Relaxed crystal structures

LaNiB4 (Cmmm), relaxed in r2SCAN:
{"group": "Cmmm", "cell": {"a": 7.861, "b": 9.451, "c": 3.538}, "sites": [["La", "4i", 0, 0.3173, 0], ["Ni", "4g", 0.1565, 0, 0], ["B", "4j", 0, 0.0931, 0.5], ["B", "4h", 0.3082, 0, 0.5], ["B", "8q", 0.2112, 0.1606, 0.5]]}

LaFeB4 (Cmmm), no spin, relaxed in r2SCAN:
{"group": "Cmmm", "cell": {"a": 7.781, "b": 9.445, "c": 3.478}, "sites": [["La", "4i", 0, 0.3136, 0], ["Fe", "4g", 0.1646, 0, 0], ["B", "4j", 0, 0.0902, 0.5], ["B", "4h", 0.3228, 0, 0.5], ["B", "8q", 0.2104, 0.1569, 0.5]]}

LaCo2Ni2B4 (P-4), relaxed in r2SCAN:
{"group": "P-4", "cell": {"a": 7.197, "c": 3.75}, "sites": [["La", "1b", 0, 0, 0.5], ["La", "1c", 0.5, 0.5, 0], ["Co", "4h", 0.359, 0.8915, 0.8965], ["Ni", "4h", 0.1466, 0.6081, 0.5999], ["B", "4h", 0.3327, 0.7979, 0.3972], ["B", "4h", 0.1627, 0.7095, 0.0986]]}

LaCo4B4 (P42/n), no spin, relaxed in r2SCAN:
{"group": "P4_2/n", "origin": 2, "cell": {"a": 7.09, "c": 3.765}, "sites": [["La", "2b", 0.25, 0.25, 0.75], ["Co", "8g", 0.6082, 0.1347, 0.1449], ["B", "8g", 0.589, 0.0468, 0.647]]}

La2Ni6Be11 (R-3m), relaxed in r2SCAN:
{"group": "R-3m", "cell": {"a": 8.134, "c": 11.133}, "sites": [["La", "6c", 0, 0, 0.3614], ["Be", "6c", 0, 0, 0.0967], ["Be", "9d", 0.5, 0, 0.5], ["Be", "18f", 0.2736, 0, 0], ["Ni", "18h", 0.5149, 0.4851, 0.1532]]}

Sc2Ni6Be11 (R-3m), no spin, relaxed in r2SCAN:
{"group": "R-3m", "cell": {"a": 7.835, "c": 10.738}, "sites": [["Sc", "6c", 0, 0, 0.3545], ["Be", "6c", 0, 0, 0.1009], ["Be", "9d", 0.5, 0, 0.5], ["Be", "18f", 0.2862, 0, 0], ["Ni", "18h", 0.5097, 0.4903, 0.1472]]}

La3Ni2Si2B12 (I4/mmm), relaxed in r2SCAN:
{"group": "I4/mmm", "cell": {"a": 4.133, "c": 26.153}, "sites": [["La", "2a", 0, 0, 0], ["La", "4e", 0, 0, 0.155], ["Ni", "4d", 0, 0.5, 0.25], ["Si", "4e", 0, 0, 0.2924], ["B", "4e", 0, 0, 0.4681], ["B", "4e", 0, 0, 0.3717], ["B", "16n", 0, 0.2996, 0.4204]]}

La3Ni2Si2B12 (I4/mmm), relaxed in r2SCAN:
{"group": "I4/mmm", "cell": {"a": 4.149, "c": 25.852}, "sites": [["La", "2a", 0, 0, 0], ["La", "4e", 0, 0, 0.156], ["Si", "4d", 0, 0.5, 0.25], ["Ni", "4e", 0, 0, 0.2912], ["B", "4e", 0, 0, 0.4677], ["B", "4e", 0, 0, 0.3694], ["B", "16n", 0, 0.2989, 0.4194]]}

La3Ni2B14 (I4/mmm), relaxed in r2SCAN:
{"group": "I4/mmm", "cell": {"a": 4.12, "c": 24.067}, "sites": [["La", "2a", 0, 0, 0], ["La", "4e", 0, 0, 0.1631], ["Ni", "4d", 0, 0.5, 0.25], ["B", "4e", 0, 0, 0.2864], ["B", "4e", 0, 0, 0.4654], ["B", "4e", 0, 0, 0.3589], ["B", "16n", 0, 0.2992, 0.4136]]}
